Relaxed structures from a DFT study of these cases:
- bis(ethylcyclopentadienyl)ruthenium adsorbed on a full inhibitor layer of pyridine (bound by pyridine → C5H4N* + ½ H2; 4.7 per nm²) on bare Cu(111)
- the reaction Ru(EtCp)2 → C14H17Ru* + H* (by C-H scission; Ru(EtCp)2 = bis(ethylcyclopentadienyl)ruthenium) at a full inhibitor layer of pyridine (bound by pyridine → C5H4N* + ½ H2; 4.7 per nm²) on bare Cu(111)
- the reaction Ru(EtCp)2 → Ru(EtCp)* + EtCp* (Ru(EtCp)2 = bis(ethylcyclopentadienyl)ruthenium) at a full inhibitor layer of pyridine (bound by pyridine → C5H4N* + ½ H2; 4.7 per nm²) on bare Cu(111)
- the reaction [C5H4N]* + Ru(EtCp)2 → EtCp* + [C5H4N]Ru(EtCp)* (Ru(EtCp)2 = bis(ethylcyclopentadienyl)ruthenium) at a full inhibitor layer of pyridine (bound by pyridine → C5H4N* + ½ H2; 4.7 per nm²) on bare Cu(111)
- bis(ethylcyclopentadienyl)ruthenium adsorbed on a full inhibitor layer of pyridine (bound by pyridine → C5H4N* + ½ H2; 4.7 per nm²), less one molecule per cell, on bare Cu(111)
- the reaction Ru(EtCp)2 → C14H17Ru* + H* (by C-H scission; Ru(EtCp)2 = bis(ethylcyclopentadienyl)ruthenium) at a full inhibitor layer of pyridine (bound by pyridine → C5H4N* + ½ H2; 4.7 per nm²), less one molecule per cell, on bare Cu(111)
- the reaction [C5H4N]* + Ru(EtCp)2 → EtCp* + [C5H4N]Ru(EtCp)* (Ru(EtCp)2 = bis(ethylcyclopentadienyl)ruthenium) at a full inhibitor layer of pyridine (bound by pyridine → C5H4N* + ½ H2; 4.7 per nm²), less one molecule per cell, on bare Cu(111)

They can include metastable forms and reference structures, such as a clean host or a free molecule. Learned potentials proposed many of the starting structures, and made any amorphous part.

A slab (C49Cu108H46N7Ru), relaxed in r2SCAN+rVV10 with the first 54 atoms held:
211
Lattice="13.0813 0 0 -6.5407 11.3288 0 0 0 32.5" pbc="T T F"
Cu 2.907 0 6
Cu 7.267 0 6
Cu 11.628 0 6
Cu 0.727 1.259 6
Cu 5.087 1.259 6
Cu 9.448 1.259 6
Cu -1.454 2.518 6
Cu 2.907 2.518 6
Cu 7.267 2.518 6
Cu 0.727 3.776 6
Cu 5.087 3.776 6
Cu 9.448 3.776 6
Cu -1.454 5.035 6
Cu 2.907 5.035 6
Cu 7.267 5.035 6
Cu -3.634 6.294 6
Cu 0.727 6.294 6
Cu 5.087 6.294 6
Cu -1.454 7.553 6
Cu 2.907 7.553 6
Cu 7.267 7.553 6
Cu -3.634 8.811 6
Cu 0.727 8.811 6
Cu 5.087 8.811 6
Cu -5.814 10.07 6
Cu -1.453 10.07 6
Cu 2.907 10.07 6
Cu 1.454 0 8.056
Cu 5.814 0 8.056
Cu 10.174 0 8.056
Cu -0.727 1.259 8.056
Cu 3.634 1.259 8.056
Cu 7.994 1.259 8.056
Cu 1.454 2.518 8.056
Cu 5.814 2.518 8.056
Cu 10.174 2.518 8.056
Cu -0.727 3.776 8.056
Cu 3.634 3.776 8.056
Cu 7.994 3.776 8.056
Cu -2.907 5.035 8.056
Cu 1.454 5.035 8.056
Cu 5.814 5.035 8.056
Cu -0.727 6.294 8.056
Cu 3.634 6.294 8.056
Cu 7.994 6.294 8.056
Cu -2.907 7.553 8.056
Cu 1.454 7.553 8.056
Cu 5.814 7.553 8.056
Cu -5.087 8.811 8.056
Cu -0.727 8.811 8.056
Cu 3.634 8.811 8.056
Cu -2.907 10.07 8.056
Cu 1.454 10.07 8.056
Cu 5.814 10.07 8.056
Cu 2.177 1.248 10.049
Cu 10.9 3.77 10.049
Cu 0.005 0.019 10.097
Cu 8.705 0.005 10.14
Cu 6.546 1.236 10.059
Cu 10.899 1.24 10.133
Cu 8.742 2.496 10.104
Cu 2.189 3.762 10.136
Cu 6.528 3.775 10.137
Cu 0.004 5.009 10.1
Cu 4.363 4.999 10.094
Cu 8.711 5.007 10.133
Cu -2.214 6.301 10.096
Cu 2.162 6.276 10.074
Cu 8.693 7.526 10.052
Cu -0.017 7.559 10.098
Cu 4.377 7.552 10.102
Cu -2.183 8.783 10.116
Cu 2.157 8.804 10.08
Cu 6.527 8.793 10.145
Cu -4.397 10.05 10.078
Cu 4.382 10.06 10.107
Cu -2.166 11.31 10.089
Cu 0.001 2.511 10.157
Cu 4.371 2.489 10.151
Cu 6.519 6.263 10.157
Cu -0.015 10.048 10.154
Cu 7.302 2.474 12.05
Cu -1.478 5.068 12.05
Cu 2.886 7.56 12.045
Cu -3.645 11.27 12.035
Cu 2.943 2.406 12.137
Cu -1.45 2.587 12.144
Cu 2.895 5.094 12.133
Cu 0.696 6.31 12.098
Cu 9.411 6.327 12.144
Cu -3.71 8.793 12.063
Cu 2.926 10.042 12.075
Cu 11.696 0.043 12.155
Cu 9.411 1.138 12.217
Cu 5.159 1.203 12.166
Cu 0.806 1.281 12.2
Cu 5.104 3.656 12.235
Cu 9.518 3.771 12.161
Cu 0.706 3.885 12.224
Cu 7.276 4.907 12.227
Cu 5.027 6.257 12.171
Cu -1.496 7.487 12.217
Cu 7.259 7.544 12.166
Cu 5.058 8.73 12.229
Cu 0.803 8.829 12.194
Cu -1.572 9.949 12.165
Cu -5.817 10.112 12.154
Cu 0.694 11.32 12.218
C 1.836 2.132 13.825
C 10.449 2.921 13.804
C 4.025 5.471 13.803
C 6.057 0.289 13.865
C 7.973 6.881 13.871
C 5.656 10.711 13.922
C -0.691 7.482 13.99
N -1.364 10.582 14.027
N 9.777 1.755 14.071
N 1.215 3.33 14.07
N 4.66 4.287 14.089
N 7.74 5.545 14.078
N 0.439 8.247 14.068
N 5.436 9.371 14.09
H 2.822 0.461 14.744
H -1.552 4.54 14.686
H 3.028 7.162 14.658
H -4.585 8.729 14.824
H -0.446 1.217 14.948
C 2.33 1.409 14.926
H 7.181 1.774 14.919
C 10.967 3.639 14.892
C 3.544 6.236 14.88
C 6.487 0.949 15.028
C 8.338 7.666 14.978
C 12.471 0.152 15.062
H -2.149 6.422 15.157
C -1.219 6.976 15.191
C 1.042 8.493 15.236
H 1.928 9.124 15.186
H -2.532 9.394 15.226
C -1.83 10.22 15.22
C 9.626 1.309 15.315
C 1.082 3.807 15.308
C 4.838 3.892 15.349
H 7.742 3.92 15.34
C 7.897 4.993 15.284
H 5.38 7.727 15.324
C 5.51 8.8 15.295
H 9.122 0.353 15.416
H 0.616 4.783 15.402
H 5.314 2.93 15.484
C 2.175 1.887 16.218
C 10.772 3.206 16.195
C 3.75 5.841 16.192
C 8.45 7.106 16.242
C 6.039 0.56 16.283
C 5.966 10.902 16.321
C 10.084 2.019 16.419
C 1.534 3.105 16.418
C 4.424 4.649 16.435
C 8.24 5.739 16.401
C -0.588 7.208 16.403
C 0.575 7.975 16.433
C 5.756 9.533 16.446
C -1.418 10.847 16.386
H -1.915 3.783 17.027
H 3.39 6.455 17.012
H 2.559 1.32 17.06
H -4.377 7.727 17.096
H 12.707 0.189 17.193
H 6.404 1.053 17.177
H -1.006 6.809 17.323
H -1.804 10.519 17.344
H 1.884 10.698 17.338
H 9.909 1.636 17.416
H 1.409 3.528 17.408
H 4.61 4.292 17.441
H 8.337 5.259 17.367
H 1.095 8.189 17.357
H 5.797 9.03 17.405
H 7.611 2.959 17.71
C 1.984 10.631 18.411
C 7.634 2.834 18.782
H 4.127 11.168 18.767
H -0.066 10.008 19.054
C 3.166 10.883 19.17
H 5.548 2.187 19.261
H 9.748 3.361 19.301
C 0.947 10.267 19.323
C 6.542 2.428 19.609
C 8.767 3.047 19.625
Ru 8.149 0.961 19.786
C 1.494 10.295 20.643
C 2.87 10.686 20.557
C 6.99 2.384 20.969
C 8.369 2.771 20.969
H 5.09 9.109 20.972
H 4.284 1.556 21.219
H 5.369 0.189 21.47
H 11.128 0.199 21.478
H 0.968 10.062 21.558
C 3.851 10.746 21.682
H 9 2.837 21.844
C 5.007 1.119 21.911
C 4.561 9.404 21.88
H 3.843 8.616 22.115
C 6.166 2.071 22.178
H 5.775 3.01 22.59
H 3.333 11.033 22.601
H 5.286 9.458 22.694
H 4.476 0.884 22.834
H 6.823 1.652 22.946

A slab (C49Cu108H46N7Ru), relaxed in r2SCAN+rVV10 with the first 54 atoms held:
211
Lattice="13.0813 0 0 -6.5407 11.3288 0 0 0 32.5" pbc="T T F"
Cu 2.907 0 6
Cu 7.267 0 6
Cu 11.628 0 6
Cu 0.727 1.259 6
Cu 5.087 1.259 6
Cu 9.448 1.259 6
Cu -1.454 2.518 6
Cu 2.907 2.518 6
Cu 7.267 2.518 6
Cu 0.727 3.776 6
Cu 5.087 3.776 6
Cu 9.448 3.776 6
Cu -1.454 5.035 6
Cu 2.907 5.035 6
Cu 7.267 5.035 6
Cu -3.634 6.294 6
Cu 0.727 6.294 6
Cu 5.087 6.294 6
Cu -1.454 7.553 6
Cu 2.907 7.553 6
Cu 7.267 7.553 6
Cu -3.634 8.811 6
Cu 0.727 8.811 6
Cu 5.087 8.811 6
Cu -5.814 10.07 6
Cu -1.453 10.07 6
Cu 2.907 10.07 6
Cu 1.454 0 8.056
Cu 5.814 0 8.056
Cu 10.174 0 8.056
Cu -0.727 1.259 8.056
Cu 3.634 1.259 8.056
Cu 7.994 1.259 8.056
Cu 1.454 2.518 8.056
Cu 5.814 2.518 8.056
Cu 10.174 2.518 8.056
Cu -0.727 3.776 8.056
Cu 3.634 3.776 8.056
Cu 7.994 3.776 8.056
Cu -2.907 5.035 8.056
Cu 1.454 5.035 8.056
Cu 5.814 5.035 8.056
Cu -0.727 6.294 8.056
Cu 3.634 6.294 8.056
Cu 7.994 6.294 8.056
Cu -2.907 7.553 8.056
Cu 1.454 7.553 8.056
Cu 5.814 7.553 8.056
Cu -5.087 8.811 8.056
Cu -0.727 8.811 8.056
Cu 3.634 8.811 8.056
Cu -2.907 10.07 8.056
Cu 1.454 10.07 8.056
Cu 5.814 10.07 8.056
Cu 2.175 1.247 10.047
Cu 6.544 1.237 10.048
Cu 8.701 7.526 10.046
Cu 0.003 0.017 10.095
Cu 8.703 0.001 10.123
Cu 10.9 1.239 10.132
Cu 4.365 2.494 10.149
Cu 8.74 2.497 10.1
Cu 2.182 3.761 10.131
Cu 6.52 3.776 10.134
Cu 10.896 3.767 10.055
Cu -0.001 5.009 10.097
Cu 4.358 4.999 10.086
Cu 8.712 5.004 10.138
Cu -2.212 6.299 10.095
Cu 2.159 6.274 10.07
Cu 6.524 6.263 10.147
Cu -0.013 7.558 10.093
Cu 4.376 7.552 10.088
Cu -2.176 8.785 10.118
Cu 2.157 8.803 10.075
Cu 6.534 8.787 10.137
Cu -4.393 10.05 10.07
Cu 4.385 10.059 10.101
Cu -2.164 11.307 10.087
Cu -0.007 2.511 10.159
Cu -0.013 10.046 10.152
Cu 7.289 2.48 12.038
Cu 2.89 7.558 12.035
Cu -3.641 11.272 12.032
Cu 5.147 1.212 12.142
Cu 2.93 2.409 12.131
Cu -1.485 5.065 12.053
Cu 2.89 5.093 12.12
Cu 0.693 6.31 12.097
Cu 5.035 6.259 12.141
Cu 9.418 6.331 12.148
Cu -3.693 8.8 12.052
Cu 2.933 10.038 12.064
Cu -5.805 10.103 12.134
Cu 11.691 0.039 12.158
Cu 9.4 1.13 12.181
Cu 0.798 1.276 12.191
Cu -1.462 2.586 12.162
Cu 9.513 3.764 12.177
Cu 0.695 3.885 12.219
Cu 7.258 4.902 12.221
Cu -1.482 7.491 12.205
Cu 7.284 7.531 12.162
Cu 5.077 8.724 12.202
Cu 0.812 8.836 12.2
Cu -1.558 9.954 12.187
Cu 0.689 11.327 12.197
Cu 5.081 3.667 12.255
C 6.05 0.351 13.833
C 1.824 2.136 13.818
C 10.401 2.864 13.829
C 4.043 5.561 13.776
C 8.088 6.81 13.836
C 5.656 10.696 13.913
N 9.727 1.688 14.043
C -0.657 7.458 13.969
N 1.195 3.331 14.065
N 4.6 4.35 14.11
N 7.718 5.509 14.078
N 0.454 8.246 14.08
N 5.516 9.34 14.051
N -1.31 10.604 14.053
H 3.109 7.327 14.55
H 2.808 0.464 14.736
H -4.3 8.621 14.747
H 7.061 1.977 14.789
H -1.618 4.443 14.803
C 3.552 6.373 14.814
C 2.309 1.409 14.918
C 8.517 7.584 14.929
C 6.421 1.117 14.951
H -0.497 1.192 14.975
C 10.903 3.532 14.957
C 12.494 0.116 15.061
H -2.108 6.341 15.084
C -1.197 6.921 15.15
H 5.638 7.655 15.227
C 5.717 8.734 15.224
H 9.048 0.225 15.312
C 9.559 1.182 15.261
C 1.045 3.798 15.305
C 7.804 4.979 15.298
C 1.017 8.498 15.267
H 1.886 9.153 15.252
H -2.373 9.402 15.336
C -1.741 10.281 15.27
H 7.535 3.933 15.39
C 4.685 3.972 15.386
H 0.574 4.771 15.4
H 5.097 2.99 15.565
C 3.665 5.995 16.142
C 5.97 0.796 16.222
C 2.133 1.875 16.212
C 10.702 3.032 16.237
C 8.57 7.049 16.208
C 6.124 10.828 16.291
C 10.018 1.831 16.4
C 1.483 3.088 16.415
C 4.252 4.77 16.436
C 8.22 5.716 16.4
C -0.608 7.162 16.382
C 0.53 7.962 16.448
C 6.025 9.443 16.374
C -1.394 11.016 16.395
H 3.295 6.646 16.929
H -4.192 7.661 17.045
H 2.507 1.301 17.054
H 6.25 1.412 17.073
H -1.988 3.567 17.098
H 12.884 0.092 17.174
H -1.038 6.743 17.287
H 6.186 8.911 17.303
H 9.869 1.381 17.375
H 1.342 3.5 17.407
H 8.269 5.247 17.375
H 1.014 8.191 17.389
H -1.756 10.72 17.372
H 4.351 4.414 17.455
H 3.8 10.057 17.531
H 1.388 11.261 17.526
C 3.029 9.941 18.28
C 1.756 10.587 18.283
H 9.044 3.094 18.603
H 6.679 3.625 19.01
H 11.355 1.861 19.241
H 4.129 7.238 19.246
H 6.917 1.884 19.264
H 5.176 8.635 19.377
C 3.113 9.093 19.433
C 1.042 10.146 19.437
C 7.17 2.878 19.638
C 8.682 3.071 19.633
H 0.044 10.445 19.722
C 4.258 8.192 19.775
C 10.757 1.551 20.087
H 8.924 4.051 20.065
C 1.876 9.225 20.144
Ru 2.856 11.176 20.069
C 9.437 2.02 20.387
H 6.756 2.968 20.645
C 11.155 0.624 21.099
H 1.617 8.722 21.063
H 12.102 0.108 21.151
C 4.419 7.924 21.266
H 5.285 7.288 21.455
C 9.024 1.366 21.592
H 3.543 7.419 21.676
H 4.55 8.861 21.809
C 10.08 0.51 22.031
H 8.076 1.499 22.09
H 3.525 11.217 22.914

A slab (C49Cu108H46N7Ru), relaxed in r2SCAN+rVV10 with the first 54 atoms held:
211
Lattice="13.0813 0 0 -6.5407 11.3288 0 0 0 32.5" pbc="T T F"
Cu 2.907 0 6
Cu 7.267 0 6
Cu 11.628 0 6
Cu 0.727 1.259 6
Cu 5.087 1.259 6
Cu 9.448 1.259 6
Cu -1.454 2.518 6
Cu 2.907 2.518 6
Cu 7.267 2.518 6
Cu 0.727 3.776 6
Cu 5.087 3.776 6
Cu 9.448 3.776 6
Cu -1.454 5.035 6
Cu 2.907 5.035 6
Cu 7.267 5.035 6
Cu -3.634 6.294 6
Cu 0.727 6.294 6
Cu 5.087 6.294 6
Cu -1.454 7.553 6
Cu 2.907 7.553 6
Cu 7.267 7.553 6
Cu -3.634 8.811 6
Cu 0.727 8.811 6
Cu 5.087 8.811 6
Cu -5.814 10.07 6
Cu -1.453 10.07 6
Cu 2.907 10.07 6
Cu 1.454 0 8.056
Cu 5.814 0 8.056
Cu 10.174 0 8.056
Cu -0.727 1.259 8.056
Cu 3.634 1.259 8.056
Cu 7.994 1.259 8.056
Cu 1.454 2.518 8.056
Cu 5.814 2.518 8.056
Cu 10.174 2.518 8.056
Cu -0.727 3.776 8.056
Cu 3.634 3.776 8.056
Cu 7.994 3.776 8.056
Cu -2.907 5.035 8.056
Cu 1.454 5.035 8.056
Cu 5.814 5.035 8.056
Cu -0.727 6.294 8.056
Cu 3.634 6.294 8.056
Cu 7.994 6.294 8.056
Cu -2.907 7.553 8.056
Cu 1.454 7.553 8.056
Cu 5.814 7.553 8.056
Cu -5.087 8.811 8.056
Cu -0.727 8.811 8.056
Cu 3.634 8.811 8.056
Cu -2.907 10.07 8.056
Cu 1.454 10.07 8.056
Cu 5.814 10.07 8.056
Cu 2.16 1.245 10.039
Cu 6.559 1.234 10.045
Cu -2.177 3.776 10.046
Cu 8.711 7.539 10.05
Cu 13.055 0.008 10.088
Cu 10.881 1.253 10.144
Cu 4.358 2.489 10.126
Cu 8.746 2.491 10.105
Cu 2.177 3.765 10.143
Cu 6.522 3.778 10.125
Cu 0.021 5.007 10.143
Cu 4.362 5.004 10.068
Cu 8.712 5.023 10.126
Cu -2.214 6.304 10.088
Cu 2.172 6.28 10.08
Cu 6.54 6.274 10.117
Cu -0.006 7.521 10.094
Cu 4.381 7.566 10.094
Cu -2.166 8.804 10.127
Cu 2.179 8.836 10.067
Cu 6.518 8.796 10.136
Cu -4.408 10.051 10.068
Cu -0.016 10.062 10.134
Cu -2.172 11.306 10.081
Cu -0.012 2.511 10.163
Cu 4.327 10.052 10.2
Cu 2.195 11.311 10.266
Cu 7.296 2.48 12.023
Cu -1.486 5.089 12.044
Cu 2.914 7.587 12.028
Cu -3.636 11.267 12.011
Cu 11.636 0.076 12.148
Cu 5.126 1.203 12.108
Cu 2.912 2.403 12.114
Cu 9.498 3.81 12.121
Cu 2.952 5.06 12.115
Cu 5.074 6.27 12.084
Cu 7.293 7.543 12.143
Cu -3.693 8.833 12.057
Cu 0.714 8.793 12.076
Cu -5.816 10.109 12.13
Cu 7.201 0.011 12.208
Cu 0.77 1.244 12.172
Cu -1.47 2.613 12.164
Cu 5.081 3.639 12.207
Cu 7.251 4.906 12.199
Cu 0.805 6.257 12.176
Cu 9.406 6.361 12.174
Cu -1.504 7.534 12.17
Cu 0.735 3.803 12.3
Cu 5.114 8.768 12.254
Cu -1.528 9.968 12.267
Cu 9.397 1.209 12.351
Cu 2.811 10.037 12.638
H 2.085 8.551 13.057
C 4.287 5.555 13.742
C 5.957 0.482 13.815
C 1.922 1.967 13.805
C 10.545 3.137 13.816
C 7.996 6.803 13.854
C 5.701 10.853 13.9
C -0.966 7.11 13.968
N 4.561 4.251 14.057
N 7.613 5.504 14.074
N 0.267 6.54 14.07
N 5.629 9.5 14.079
N 9.671 2.156 14.205
N 1.203 3.054 14.231
N -1.259 10.673 14.165
H 2.985 0.209 14.428
H 6.91 2.239 14.549
H -1.298 4.743 14.507
H 3.699 7.445 14.512
C 2.536 10.414 14.635
H 1.615 10.992 14.681
C 2.445 1.084 14.77
C 6.378 1.34 14.84
C -1.996 3.976 14.808
C 3.961 6.432 14.78
H -4.556 8.643 14.818
H -0.654 1.413 14.899
H 3.367 11.076 14.861
C 12.405 0.339 15.028
C 8.265 7.599 14.978
H -2.675 7.712 15.073
H 1.766 5.774 15.229
C -1.675 7.323 15.152
C 4.441 3.819 15.314
C 7.536 5.001 15.303
C 0.793 6.237 15.255
C 5.769 8.965 15.295
H 7.24 3.963 15.383
H 5.721 7.888 15.35
C -1.557 10.427 15.439
C 9.351 2.019 15.497
H 4.574 2.76 15.469
C 0.998 3.236 15.539
H 1.704 8.57 15.454
H -2.152 9.546 15.633
H 8.663 1.228 15.743
C 2.467 9.313 15.698
H 0.379 4.072 15.82
H 3.422 8.797 15.752
C 2.27 1.309 16.124
C 10.761 3.822 16.145
C 3.944 6.016 16.101
C 6.127 1.054 16.173
C 8.168 7.085 16.265
C 5.977 11.114 16.292
C 4.165 4.671 16.375
C 7.804 5.758 16.436
C -1.14 7.018 16.391
C 5.951 9.733 16.432
C 1.525 2.41 16.52
C 9.872 2.819 16.5
C 0.135 6.47 16.452
C -1.147 11.248 16.481
H 2.688 0.624 16.854
H -1.893 4.481 16.892
H 3.696 6.729 16.881
H 6.484 1.713 16.96
H 8.362 7.72 17.125
C 2.156 9.874 17.067
H 12.63 0.425 17.161
H 10.25 0.123 17.346
H -1.714 7.195 17.297
H 4.109 4.272 17.381
H 7.723 5.308 17.418
H 0.611 6.218 17.391
H 6.031 9.254 17.399
H 9.575 2.648 17.528
H -1.393 10.991 17.502
H 1.332 2.63 17.564
H 0.334 8.747 17.674
C 2.827 10.959 17.718
C 1.046 9.524 17.899
H 4.949 7.319 18.432
H 2.552 5.798 18.466
C 2.106 11.31 18.903
C 1.003 10.408 19.022
Ru 2.848 9.293 19.132
C 4.42 7.766 19.261
C 2.531 5.973 19.544
H 8.901 0.771 19.595
H 1.477 6.053 19.827
H 5.691 9.547 19.761
H 0.266 10.404 19.812
C 3.224 7.257 19.868
H 2.667 3.848 20.005
H 4.224 4.688 19.99
C 4.825 8.938 19.972
C 3.171 4.782 20.263
C 2.908 8.12 20.965
C 3.888 9.156 21.029
H 3.121 4.909 21.346
H 2.062 8.002 21.627
H 3.915 9.963 21.746

A slab (C49Cu108H46N7Ru), relaxed in r2SCAN+rVV10 with the first 54 atoms held:
211
Lattice="13.0813 0 0 -6.5407 11.3288 0 0 0 32.5" pbc="T T F"
Cu 2.907 0 6
Cu 7.267 0 6
Cu 11.628 0 6
Cu 0.727 1.259 6
Cu 5.087 1.259 6
Cu 9.448 1.259 6
Cu -1.454 2.518 6
Cu 2.907 2.518 6
Cu 7.267 2.518 6
Cu 0.727 3.776 6
Cu 5.087 3.776 6
Cu 9.448 3.776 6
Cu -1.454 5.035 6
Cu 2.907 5.035 6
Cu 7.267 5.035 6
Cu -3.634 6.294 6
Cu 0.727 6.294 6
Cu 5.087 6.294 6
Cu -1.454 7.553 6
Cu 2.907 7.553 6
Cu 7.267 7.553 6
Cu -3.634 8.811 6
Cu 0.727 8.811 6
Cu 5.087 8.811 6
Cu -5.814 10.07 6
Cu -1.453 10.07 6
Cu 2.907 10.07 6
Cu 1.454 0 8.056
Cu 5.814 0 8.056
Cu 10.174 0 8.056
Cu -0.727 1.259 8.056
Cu 3.634 1.259 8.056
Cu 7.994 1.259 8.056
Cu 1.454 2.518 8.056
Cu 5.814 2.518 8.056
Cu 10.174 2.518 8.056
Cu -0.727 3.776 8.056
Cu 3.634 3.776 8.056
Cu 7.994 3.776 8.056
Cu -2.907 5.035 8.056
Cu 1.454 5.035 8.056
Cu 5.814 5.035 8.056
Cu -0.727 6.294 8.056
Cu 3.634 6.294 8.056
Cu 7.994 6.294 8.056
Cu -2.907 7.553 8.056
Cu 1.454 7.553 8.056
Cu 5.814 7.553 8.056
Cu -5.087 8.811 8.056
Cu -0.727 8.811 8.056
Cu 3.634 8.811 8.056
Cu -2.907 10.07 8.056
Cu 1.454 10.07 8.056
Cu 5.814 10.07 8.056
Cu 2.154 1.239 10.047
Cu 6.554 1.227 10.046
Cu -2.179 3.781 10.04
Cu 8.71 7.542 10.046
Cu 10.874 1.253 10.131
Cu 4.349 2.494 10.126
Cu 8.736 2.49 10.098
Cu 2.169 3.755 10.121
Cu 6.517 3.774 10.122
Cu 0.025 5.013 10.121
Cu 4.366 5.01 10.068
Cu 8.707 5.026 10.115
Cu -2.207 6.313 10.104
Cu 2.194 6.298 10.084
Cu 6.541 6.277 10.115
Cu -0.008 7.532 10.113
Cu 4.383 7.562 10.074
Cu -2.161 8.79 10.143
Cu 2.166 8.819 10.086
Cu -4.404 10.047 10.067
Cu -0.02 10.064 10.13
Cu -2.177 11.305 10.08
Cu 6.516 11.325 10.104
Cu -0.018 2.506 10.166
Cu 6.507 8.786 10.158
Cu 4.326 10.06 10.199
Cu 2.187 11.301 10.249
Cu 7.271 2.477 12.025
Cu -1.459 5.096 12.036
Cu -3.653 11.264 12.019
Cu 11.621 0.105 12.141
Cu 5.118 1.222 12.094
Cu 2.89 2.4 12.122
Cu 9.492 3.815 12.092
Cu 2.942 5.024 12.073
Cu 0.85 6.294 12.12
Cu 5.091 6.295 12.073
Cu 2.956 7.572 12.063
Cu -3.669 8.817 12.057
Cu 0.704 8.813 12.091
Cu -5.798 10.052 12.14
Cu 7.198 0.006 12.23
Cu 0.753 1.22 12.193
Cu -1.494 2.627 12.158
Cu 5.039 3.661 12.208
Cu 7.239 4.893 12.19
Cu -3.65 6.354 12.159
Cu 7.319 7.518 12.166
Cu -1.541 9.97 12.241
Cu 9.376 1.189 12.302
Cu 0.706 3.825 12.26
Cu -1.479 7.518 12.285
Cu 5.149 8.816 12.321
Cu 2.751 10.021 12.637
H 3.67 8.643 13.086
C 5.881 0.52 13.812
C 1.843 2.019 13.806
C 10.382 3.122 13.787
C 4.624 5.711 13.844
C 8.197 6.689 13.822
C 5.655 11.044 13.935
N 4.585 4.363 14.043
N 0.516 6.665 14.01
N 9.646 2.022 14.147
N 1.119 3.135 14.139
N 7.689 5.435 14.063
C -0.775 7.107 14.063
N 5.917 9.712 14.101
N -1.352 10.706 14.103
H -1.665 4.85 14.523
H 0.933 9.272 14.508
C 1.808 9.932 14.486
H 2.88 0.31 14.583
H 6.844 2.233 14.642
H 1.418 10.923 14.691
C 2.343 1.213 14.845
C -2.234 3.973 14.803
H 4.538 7.609 14.798
H -4.15 8.468 14.753
C 6.279 1.339 14.88
H 12.085 1.607 14.939
H 2.249 6.085 14.937
C 8.57 7.459 14.932
C 4.549 6.545 14.964
C 12.263 0.549 15.061
C 1.241 6.436 15.105
H 4.298 2.784 15.325
C 4.398 3.856 15.268
C 7.582 4.954 15.295
C -1.342 7.207 15.34
C 6.231 9.226 15.31
C 9.395 1.768 15.432
C 0.886 3.431 15.419
H 7.182 3.953 15.393
H -2.384 7.46 15.421
H 6.405 8.165 15.362
C -1.696 10.412 15.356
H -2.281 9.511 15.492
H 3.766 9.925 15.46
H 0.261 4.288 15.609
H 2.872 8.425 15.598
C 2.771 9.509 15.614
H 8.83 0.874 15.651
C 10.575 3.718 16.137
C 5.959 1.02 16.189
C 2.157 1.56 16.173
C 4.474 6.028 16.243
C 8.44 6.969 16.228
C 12.571 0.041 16.309
C 4.357 4.65 16.402
C 7.943 5.69 16.418
C 0.725 6.589 16.38
C 6.301 10.013 16.443
C -1.339 11.209 16.433
C 9.833 2.591 16.462
C 1.411 2.693 16.47
C -0.612 6.947 16.49
H -2.149 4.396 16.906
H 2.571 0.942 16.963
H 6.285 1.653 17.009
C 2.307 9.961 16.98
H 4.467 6.702 17.091
H -4.36 7.586 17.077
H 12.612 0.701 17.169
H 1.352 6.423 17.245
H 0.306 9.016 17.233
H 4.24 4.19 17.377
H 7.829 5.26 17.405
H 6.535 9.565 17.402
H -1.63 10.926 17.436
H 9.589 2.336 17.486
H 1.213 2.999 17.491
H -1.079 7.039 17.468
C 1.059 9.679 17.62
H 3.962 11.307 17.62
C 2.985 10.902 17.822
H 3.032 6.239 18.573
C 0.949 10.466 18.807
H 5.238 7.775 18.895
C 2.15 11.232 18.934
Ru 2.625 9.131 19.051
C 3.167 7.016 19.309
H 0.442 6.46 19.544
C 4.335 7.819 19.486
H 0.112 10.477 19.49
H 8.928 0.592 19.732
C 2.198 7.391 20.292
C 0.872 6.736 20.512
C 4.101 8.693 20.591
H 1.652 4.756 20.94
H 0.184 7.454 20.966
H 4.791 9.428 20.976
C 2.787 8.427 21.089
C 0.986 5.492 21.396
H 0.012 5.023 21.546
H 2.309 8.927 21.919
H 1.397 5.748 22.374
